Relaxed point defects in PaGaO4 (I41/a)

Each is one defect in a periodic cell, named by the atoms that it adds and removes. Nearby atoms may have rearranged, and its site needn't be the most stable one. Unless it was free, the lattice is the bulk crystal's, which may come from another functional.

One O vacancy (Ga16O63Pa16), relaxed in HSE06:
95
Lattice="-10.172 0 0 -10.172 -10.172 0 5.086 5.086 10.9592" pbc="T T T"
O -16.625 -9.797 0.453
O -11.528 -9.783 0.473
O -13.879 -8.009 0.469
O -8.775 -8.016 0.475
O -11.586 -4.707 0.501
O -6.438 -4.717 0.465
O -8.747 -2.926 0.48
O -3.708 -2.92 0.477
Pa -7.571 -6.387 1.313
Ga -15.24 -8.93 1.351
Ga -10.169 -8.88 1.374
Pa -12.717 -6.328 1.356
Ga -5.083 -3.802 1.369
Pa -7.648 -1.283 1.351
Pa -2.491 -1.3 1.386
Ga -10.005 -4.053 1.634
O -16.146 -7.536 2.225
O -11.027 -7.471 2.251
O -14.388 -5.175 2.285
O -11.036 -2.422 2.267
O -5.976 -2.439 2.266
O -9.273 -0.069 2.276
O -4.177 -0.109 2.266
O -13.615 -7.518 3.214
O -8.53 -7.453 3.191
O -11.821 -5.18 3.242
O -6.817 -5.195 3.158
O -8.501 -2.411 3.225
O -3.429 -2.44 3.221
O -6.731 -0.078 3.202
O -1.645 -0.078 3.214
Pa -15.274 -6.351 4.107
Ga -12.721 -3.806 4.13
Ga -7.635 -3.81 4.103
Pa -10.175 -1.262 4.096
Pa -5.099 -1.265 4.086
Ga -7.657 1.297 4.068
Ga -2.57 1.271 4.104
Pa -10.226 -6.383 4.171
O -9.046 -4.704 4.94
O -14.098 -4.71 5.008
O -11.351 -2.914 5.023
O -6.258 -2.93 4.996
O -9.008 0.402 4.996
O -3.922 0.375 5.011
O -6.265 2.171 4.968
O -1.197 2.16 5.011
O -14.106 -7.245 5.948
O -6.284 -5.461 5.921
O -8.996 -2.168 5.949
O -9.023 -7.242 5.957
O -11.359 -5.475 5.966
O -3.922 -2.167 5.959
O -6.26 -0.38 5.951
O -1.172 -0.376 5.965
Ga -7.633 -6.364 6.848
Pa -10.173 -3.802 6.849
Pa -5.097 -3.808 6.844
Ga -7.629 -1.273 6.847
Pa -5.094 1.263 6.846
Ga -12.733 -6.371 6.86
Ga -2.551 -1.267 6.851
Pa 0.004 1.252 6.885
O -13.611 -4.985 7.744
O -8.526 -4.976 7.716
O -6.732 -2.64 7.743
O -6.735 2.431 7.72
O -1.657 2.436 7.746
O -11.825 -2.639 7.752
O -8.524 0.083 7.756
O -3.447 0.095 7.761
O -11.059 -4.992 8.685
O -5.987 -4.99 8.672
O -4.192 -2.65 8.702
O -9.283 -2.646 8.689
O -5.967 0.102 8.706
O -0.901 0.107 8.7
O 0.906 2.438 8.692
O -4.198 2.454 8.686
Pa -12.713 -3.835 9.571
Pa -7.627 -3.817 9.604
Ga -10.168 -1.266 9.571
Ga -5.077 -1.273 9.593
Pa -7.607 1.265 9.628
Pa -2.562 1.295 9.611
Ga -5.096 3.819 9.58
Ga 0.018 3.813 9.587
O -11.536 -2.159 10.482
O -6.453 -2.162 10.48
O -8.814 -0.38 10.49
O -3.709 -0.4 10.526
O -6.481 2.945 10.458
O -1.351 2.919 10.477
O -3.721 4.704 10.475
O 1.38 4.717 10.48
